Relaxed structures: Bi3Ir on amorphous ZrO2

The learned potential PET-MAD made the oxide and the electrode by melting and quenching. DFT then relaxed the atoms toward forces of 0.1 eV/Å.

A periodic stack of oxide and electrode (Bi30Ir10O84Zr42), relaxed in r2SCAN:
166
Lattice="10.5 0 0 0 10.5 0 0 0 27.647" pbc="T T T"
Zr 6.446 9.051 0.14
Zr 3.843 0.59 0.522
Zr 7.742 2.438 0.528
O 10.484 5.992 0.592
Zr 3.419 3.979 0.669
O 7.152 0.49 0.849
O 5.645 7.173 0.925
O 6.821 4.258 1.233
Zr 9.527 7.558 1.173
O 1.533 3.292 1.319
O 1.953 0.297 1.385
O 4.76 9.502 1.438
O 9.409 3.439 1.48
O 9.993 0.854 1.818
O 2.231 8.071 1.788
O 4.412 2.137 1.858
O 7.776 8.742 1.912
O 3.82 5.396 2.058
Zr 4.083 7.732 2.3
O 8.456 6.217 2.475
Zr 8.198 0.063 2.609
O 7.495 2.203 2.697
Zr 0.51 2.529 2.829
Zr 7.944 4.28 2.992
Zr 1.441 9.504 3.017
O 10.116 8.387 3.055
Zr 5.531 1.87 3.652
O 6.449 0.09 3.794
O 3.318 9.245 3.783
O 2.233 3.523 3.934
O 5.901 3.973 3.94
O 1.146 0.939 4.026
O 9.781 3.743 3.96
Zr 3.786 4.991 4.047
O 4.956 6.867 4.115
Zr 8.667 7.271 4.231
O 2.349 6.37 4.282
O 9.003 0.228 4.519
O 3.92 1.307 4.834
O 7.902 5.315 4.834
O 7.364 8.31 5.332
O 10.065 6.633 5.445
O 1.157 9.139 5.396
O 6.564 2.007 5.634
Zr 2.53 2.589 5.701
Zr 3.342 9.94 5.706
Zr 7.264 0.071 5.793
O 4.073 3.933 5.805
Zr 0.056 0.464 5.936
Zr 9.921 4.433 5.903
Zr 1.586 6.982 5.911
Zr 5.465 7.574 5.936
Zr 6.554 4.131 6.047
O 0.386 2.54 6.053
O 5.348 9.692 6.294
O 3.427 7.901 6.379
O 1.225 5.142 6.649
O 2.16 0.749 6.684
O 5.89 5.873 6.787
O 8.877 0.115 6.991
O 8.334 3.943 6.951
Bi 3.741 3.608 9.055
Bi 6.259 1.645 9.396
Bi 0.511 3.05 9.572
Bi 0.207 0.072 9.705
Bi 3.055 7.024 9.741
Bi 5.98 7.523 9.85
Bi 3.479 10.405 10.168
Bi 7.232 4.351 10.377
Ir 4.674 5.239 11.006
Bi 7.955 10.091 11.057
Ir 4.258 2.229 11.375
Ir 1.528 1.561 11.675
Ir 4.311 8.298 11.964
Ir 7.05 2.006 12.104
Bi 2.398 4.197 12.243
Bi 1.522 8.829 12.198
Bi 9.576 3.01 12.383
Bi 5.128 0.25 13.229
Bi 6.885 7.676 13.157
Bi 5.494 4.039 13.387
Ir 3.262 2.214 13.958
Bi 9.155 10.283 14.12
Bi 3.561 7.157 14.456
Bi 2.1 10.417 14.792
Bi 1.042 3.487 15.083
Bi 10.214 7.278 15.104
Bi 7.304 1.893 15.183
Ir 6.681 9.572 15.208
Ir 1.778 5.896 16.042
Bi 7.142 7.081 16.363
Ir 0.123 9.765 16.518
Bi 4.088 2.409 16.564
Ir 2.724 8.539 16.726
Bi 9.838 1.822 17.199
Bi 4.967 9.955 17.398
Bi 4.172 6.421 17.581
Bi 8.129 9.618 17.69
Bi 1.881 4.01 18.082
Bi 0.653 7.474 18.114
Bi 1.976 0.194 18.345
O 0.335 4.034 20.725
O 1.848 6.926 20.798
O 4.933 4.306 21.199
O 7.416 9.268 21.183
O 3.162 9.921 21.237
O 7.854 2.761 21.317
O 9.379 7.066 21.29
O 9.706 0.781 21.548
O 5.493 1.239 21.571
Zr 0.329 5.823 21.595
Zr 7.347 0.626 21.668
Zr 9.762 2.857 21.898
Zr 2.874 8.11 21.981
O 2.802 2.65 22.129
Zr 6.55 4.15 22.227
Zr 3.732 0.908 22.442
Zr 3.419 4.505 22.547
Zr 8.007 7.837 22.483
O 4.159 6.69 22.594
O 7.008 5.996 22.726
O 9.439 4.593 22.883
O 1.669 5.601 23.148
O 1.347 8.742 23.169
Zr 0.103 10.485 23.194
O 6.292 8.402 23.566
O 9.098 9.255 23.563
O 7.074 0.589 23.667
O 5.088 4.485 23.717
O 1.959 0.711 23.827
O 9.79 1.89 23.853
O 3.913 9.493 23.862
O 7.331 3.304 24.183
Zr 5.331 6.842 24.333
O 4.53 1.599 24.439
O 8.768 6.973 24.457
O 2.921 3.92 24.692
Zr 8.566 5.009 24.777
Zr 5.692 9.966 24.85
Zr 8.23 1.492 25.133
O 3.293 7.192 25.101
Zr 2.192 9.03 25.078
Zr 2.468 2.037 25.302
Zr 1.782 5.78 25.266
Zr 5.316 3.369 25.444
O 0.115 10.185 25.367
O 0.003 4.8 25.46
O 6.585 5.556 25.453
O 0.784 7.599 25.606
Zr 9.286 8.545 25.644
O 7.703 9.945 25.9
O 5.666 8.126 25.979
O 6.7 2.258 26.394
O 2.43 0.018 26.528
O 1.017 2.314 26.583
O 8.438 4.387 26.83
O 5.164 10.443 26.756
O 9.19 1.622 26.935
O 3.806 2.373 26.9
O 4.915 4.664 27.029
O 2.132 4.921 27.078
O 8.081 7.437 27.244
Zr 0.432 0.487 27.488
Zr 0.06 4.18 27.495
Zr 6.672 5.749 27.514
O 10.101 9.129 27.643

A periodic stack of oxide and electrode (Bi30Ir10O84Zr42), relaxed in r2SCAN:
166
Lattice="10.5 0 0 0 10.5 0 0 0 27.7266" pbc="T T T"
Zr 6.684 6.205 0.046
O 4.054 3.141 0.131
O 9.142 4.19 0.083
Zr 7.955 2.454 0.217
Zr 1.765 5.508 0.167
Zr 3.859 8.427 0.164
O 0.632 0.95 0.448
Zr 2.164 2.295 0.735
O 6.079 1.671 0.808
O 4.922 6.666 0.761
O 8.545 0.644 0.906
O 6.8 4.269 1.092
O 2.508 7.132 1.329
O 6.782 8.949 1.278
O 8.192 6.595 1.403
O 1.951 4.107 1.647
O 0.231 6.067 1.558
Zr 5.141 3.43 1.844
O 9.537 9.007 1.777
O 3.605 1.195 1.872
Zr 5.537 0.085 2.127
Zr 9.136 4.864 2.12
O 4.243 8.93 2.237
Zr 10.089 0.636 2.255
O 8.925 2.658 2.331
Zr 0.775 7.819 2.482
O 1.217 1.94 2.807
O 1.216 9.827 2.809
O 4.023 4.812 2.932
Zr 4.196 6.899 2.945
Zr 7.791 8.101 2.883
O 6.251 6.747 3.136
O 5.699 2.166 3.265
O 7.106 10.098 3.416
Zr 2.632 0.594 3.607
O 10.408 4.246 3.736
Zr 1.972 3.961 3.788
O 9.728 7.354 3.815
O 7.832 4.642 3.896
O 2.217 7.372 3.899
O 9.535 0.754 4.298
O 4.476 0.041 4.417
O 3.181 2.478 4.427
Zr 8.861 2.889 4.468
O 7.502 8.091 4.936
O 4.568 6.824 5.002
Zr 6.545 5.914 5.071
Zr 5.15 2.476 5.278
O 7.247 1.8 5.437
O 2.307 4.948 5.443
Zr 7.457 10.213 5.41
O 1.908 0.183 5.561
O 5.624 4.3 5.759
Zr 2.574 6.882 5.83
Zr 9.376 7.456 5.835
O 10.153 2.554 6.013
Zr 0.09 0.654 6.126
O 9.265 9.548 6.305
O 8.111 6.058 6.389
Zr 4.144 10.088 6.386
O 0.672 7.128 6.528
O 6.07 9.749 6.675
O 4.426 1.506 6.867
O 3.24 8.423 7.005
Bi 9.784 4.451 8.683
Bi 9.046 0.9 9.166
Bi 6.857 3.14 9.21
Bi 1.996 0.704 9.279
Bi 2.551 4.105 9.45
Bi 1.647 7.499 9.502
Ir 0.375 2.613 10.382
Bi 4.445 7.716 10.854
Ir 0.53 5.324 11.12
Bi 4.635 0.701 11.179
Ir 2.305 9.532 11.396
Bi 4.885 4.123 11.596
Bi 8.687 3.821 11.677
Bi 9.153 7.276 11.897
Bi 10.316 0.147 11.956
Bi 1.632 3.236 12.683
Bi 2.087 6.956 12.662
Ir 4.195 2.266 13.504
Bi 6.39 8.862 13.626
Bi 2.738 10.46 13.897
Bi 6.95 1.423 14.122
Bi 6.734 5.382 14.567
Ir 8.569 7.504 14.599
Bi 9.858 4.873 14.947
Bi 0.571 8.191 15.346
Bi 3.254 4.383 15.414
Bi 10.244 0.673 15.521
Bi 4.211 7.789 15.61
Ir 5.737 3.142 15.772
Ir 7.739 9.775 15.996
Bi 3.663 1.499 16.364
Ir 6.857 7.111 16.704
Ir 7.913 4.453 17.003
Ir 9.566 6.691 17.053
Bi 7.305 1.807 17.564
Bi 5.712 9.392 17.722
Bi 10.476 4.264 17.942
Bi 5.307 5.041 17.855
Bi 9.604 9.273 17.969
Bi 7.976 6.215 19.144
O 7.965 0.211 20.728
Zr 6.484 1.474 20.678
O 7.718 3 20.802
O 5.324 6.666 21.011
O 2.922 4.91 21.095
O 4.959 2.735 21.492
Zr 4.764 4.826 21.662
O 1.314 7.306 21.748
O 7.683 8.173 21.699
O 0.337 10.237 21.85
O 5.389 10.481 21.758
O 0.299 3.265 21.865
Zr 1.183 5.34 21.977
O 9.484 5.469 21.995
Zr 5.564 8.37 21.986
Zr 8.878 9.882 22.289
Zr 8.782 3.489 22.357
O 2.748 0.248 22.574
O 6.98 4.927 22.796
Zr 1.684 8.958 22.826
Zr 0.99 1.562 22.952
Zr 8.18 6.653 23.037
O 3.735 8.165 22.957
O 9.246 1.436 23.095
Zr 4.393 1.376 23.164
O 2.738 2.635 23.27
O 9.716 8.19 23.449
O 6.519 2.117 23.472
O 4.498 5.122 23.68
O 1.872 5.35 23.837
O 6.256 7.633 23.782
O 7.604 9.997 23.912
O 0.912 0.06 24.44
O 8.39 3.547 24.457
O 0.636 3.028 24.599
Zr 6.209 4.008 24.603
Zr 3.552 6.809 24.572
O 1.752 7.883 24.64
Zr 7.942 1.376 24.803
O 9.09 5.997 24.772
O 4.968 0.245 24.883
O 4.444 2.865 25.045
Zr 2.548 3.756 25.052
Zr 10.37 7.501 25.294
Zr 6.2 9.095 25.286
Zr 9.884 4.08 25.853
O 4.526 7.973 25.927
O 6.442 5.276 26.055
O 6.685 2.536 26.18
O 3.059 5.585 26.188
O 9.249 2.046 26.34
Zr 1.159 0.005 26.421
O 7.312 0.015 26.368
O 0.333 5.971 26.541
O 9.965 9.086 26.478
O 2.734 1.315 26.581
O 7.324 7.872 26.59
Zr 4.878 1.496 26.712
O 1.401 3.645 26.905
O 2.1 8.997 27.197
Zr 8.324 9.332 27.714
O 4.842 10.147 27.658

A periodic stack of oxide and electrode (Bi30Ir10O84Zr42), relaxed in r2SCAN:
166
Lattice="10.5 0 0 0 10.5 0 0 0 27.6116" pbc="T T T"
O 4.668 2.226 0.04
Zr 9.096 8.586 0.294
Zr 7.143 5.334 0.359
Zr 3.878 7.055 0.408
O 5.016 8.758 0.534
O 2.73 0.14 0.583
Zr 10.03 3.703 0.633
O 8.669 1.959 0.733
O 1.292 2.376 0.882
O 2.12 7.888 1.023
Zr 6.561 1.996 1.128
O 0.994 4.914 1.088
O 7.621 7.337 1.059
O 0.141 10.077 1.113
O 5.37 6.011 1.281
O 10.094 7.494 1.656
O 5.449 0.495 1.792
O 6.466 3.925 1.816
O 8.108 9.76 1.801
O 3.412 3.686 1.885
O 8.7 4.959 1.856
Zr 6.18 9.123 2.244
Zr 2.094 9.554 2.201
Zr 1.258 6.365 2.409
Zr 9.465 0.795 2.505
O 3.386 6.516 2.649
O 10.007 2.868 2.736
Zr 4.729 4.837 2.871
Zr 1.8 2.722 3.02
Zr 8.562 6.9 3.018
O 7.558 1.714 3.057
O 3.914 9.241 3.2
O 1.044 0.591 3.255
Zr 8.009 3.694 3.463
O 6.551 7.602 3.532
O 3.402 1.745 3.713
O 1.94 4.593 3.815
O 10.358 6.142 3.83
O 1.509 8.199 3.789
O 5.848 3.626 4.113
O 6.358 10.14 4.165
O 7.892 5.467 4.442
O 9.339 0.507 4.509
Zr 3.55 7.426 4.634
O 8.881 8.151 4.573
Zr 4.322 0.301 4.691
O 4.507 5.618 4.825
Zr 7.445 1.075 5.237
O 1.008 2.556 5.197
Zr 0.803 0.486 5.374
O 8.25 3.044 5.405
Zr 0.19 7.517 5.452
Zr 6.924 8.396 5.547
O 2.667 10.376 5.64
O 4.853 8.509 5.683
O 5.452 1.638 5.841
Zr 1.469 4.506 5.773
O 2.068 6.623 5.795
Zr 4.992 3.735 5.961
O 0.258 9.275 6.311
Zr 8.145 5.089 6.444
O 10.214 5.524 6.462
O 7.529 10.054 6.502
O 3.109 3.916 6.649
O 7.56 6.926 6.752
O 6.399 4.323 7.133
Bi 1.007 1.404 8.739
Bi 8.374 2.021 8.827
Bi 8.874 9.389 9.026
Bi 2.417 9.248 9.531
Bi 5.745 8.646 9.621
Bi 4.462 1.184 9.867
Bi 9.305 4.92 10.234
Ir 7.018 0.445 10.541
Bi 2.01 3.688 10.71
Ir 10.168 2.343 11.012
Ir 2.042 0.886 11.317
Bi 7.501 2.878 11.804
Bi 9.888 10.229 11.814
Bi 6.444 9.11 12.498
Bi 3.02 9.08 12.667
Bi 9.508 6.837 12.828
Bi 2.445 5.328 13.646
Bi 10.38 2.91 13.746
Bi 3.067 1.762 13.868
Ir 1.223 7.692 14.325
Ir 0.032 5.282 14.946
Bi 7.369 1.748 15.021
Bi 10.314 9.954 15.108
Ir 2.512 9.95 15.299
Bi 7.83 5.534 15.456
Bi 3.881 7.555 15.631
Ir 1.08 1.801 15.947
Bi 7.325 8.701 15.937
Bi 5.202 3.471 16.29
Ir 9.827 7.454 16.35
Ir 9.288 3.234 16.465
Bi 1.966 4.375 16.683
Ir 8.498 0.532 17.191
Bi 3.373 0.966 17.363
Bi 1.893 8.457 17.65
Bi 9.811 5.408 18.127
Bi 7.276 2.671 18.381
Bi 0.062 1.726 18.476
Bi 6.307 9.817 18.536
Bi 9.252 8.831 18.748
O 4.387 9.122 20.891
O 3.219 2.117 20.989
O 0.876 4.271 20.969
O 2.159 7.292 20.999
O 0.276 9.598 21.112
O 8.063 5.044 21.162
O 4.239 5.287 21.313
O 6.015 7.221 21.419
Zr 2.739 3.938 21.529
Zr 3.62 0.284 21.648
O 7.945 10.473 21.797
O 8.872 2.404 21.939
Zr 3.894 7.269 21.932
Zr 6.378 9.171 21.94
Zr 9.69 4.354 22.007
Zr 6.407 5.376 22.147
Zr 9.963 0.43 22.325
Zr 0.793 7.943 22.276
O 5.459 0.575 22.396
Zr 7.163 1.74 22.84
O 6.069 3.498 22.793
O 10.157 6.337 22.921
O 2.447 9.789 22.858
O 0.813 1.746 23.111
O 4.862 8.505 23.449
O 2.442 4.095 23.476
O 7.429 8.418 23.543
O 2.398 7.24 23.634
O 10.313 9.259 23.562
O 4.863 5.866 23.824
O 9.68 3.932 24.034
O 7.383 5.697 24.067
O 8.599 0.713 24.198
Zr 0.992 3.017 24.598
Zr 3.022 9.105 24.712
O 6.804 2.253 24.765
Zr 6.086 7.446 24.889
Zr 8.794 9.207 24.87
Zr 6.043 4.136 25.042
Zr 3.094 5.643 25.015
Zr 9.715 5.782 25.076
O 1.085 5.09 25.405
O 4.369 10.313 25.446
O 4.154 3.902 25.523
O 1.539 9.799 25.819
O 3.909 7.503 25.852
O 9.747 7.666 25.939
O 2.167 2.129 26.033
O 7.288 8.474 26.13
Zr 8.193 1.662 26.151
O 10.178 2.438 26.309
O 6.099 5.88 26.299
O 9.339 10.342 26.566
O 7.043 3.46 26.892
O 9.069 5.08 26.864
Zr 0.91 0.673 27.065
O 6.701 0.685 27.09
O 3.103 5.41 27.128
Zr 4.643 0.17 27.345
Zr 3.071 3.359 27.476
